Relaxed surfaces of KBiO3 (P6322)

Miller indices refer to the conventional cell with roughly a = 5.7 Å, c = 12.5 Å. A slab's termination, or an adsorbate's site, needn't be the most stable one. Unless it was free, the lattice is the bulk crystal's, which may come from another functional.

A (0001) slab (4 Bi, 4 K and 12 O atoms), relaxed in r2SCAN:
20
Lattice="5.6866 0 0 -2.8433 4.9247 0 0 0 26.8285" pbc="T T F"
K 0 3.283 7.979
O 3.994 0.315 9.137
O 1.119 1.308 9.137
O 3.417 3.301 9.137
Bi 2.843 1.642 10.305
Bi 0 0 10.391
O 1.739 0.321 11.563
O 4.539 1.346 11.563
O 2.252 3.258 11.563
K 0 3.283 12.935
K 2.843 1.642 13.893
O -0.592 1.667 15.265
O 1.696 3.579 15.265
O -1.104 4.604 15.265
Bi 0 0 16.438
Bi 0 3.283 16.524
O 0.574 1.623 17.691
O -1.724 3.616 17.691
O 1.151 4.61 17.691
K 2.843 1.642 18.849
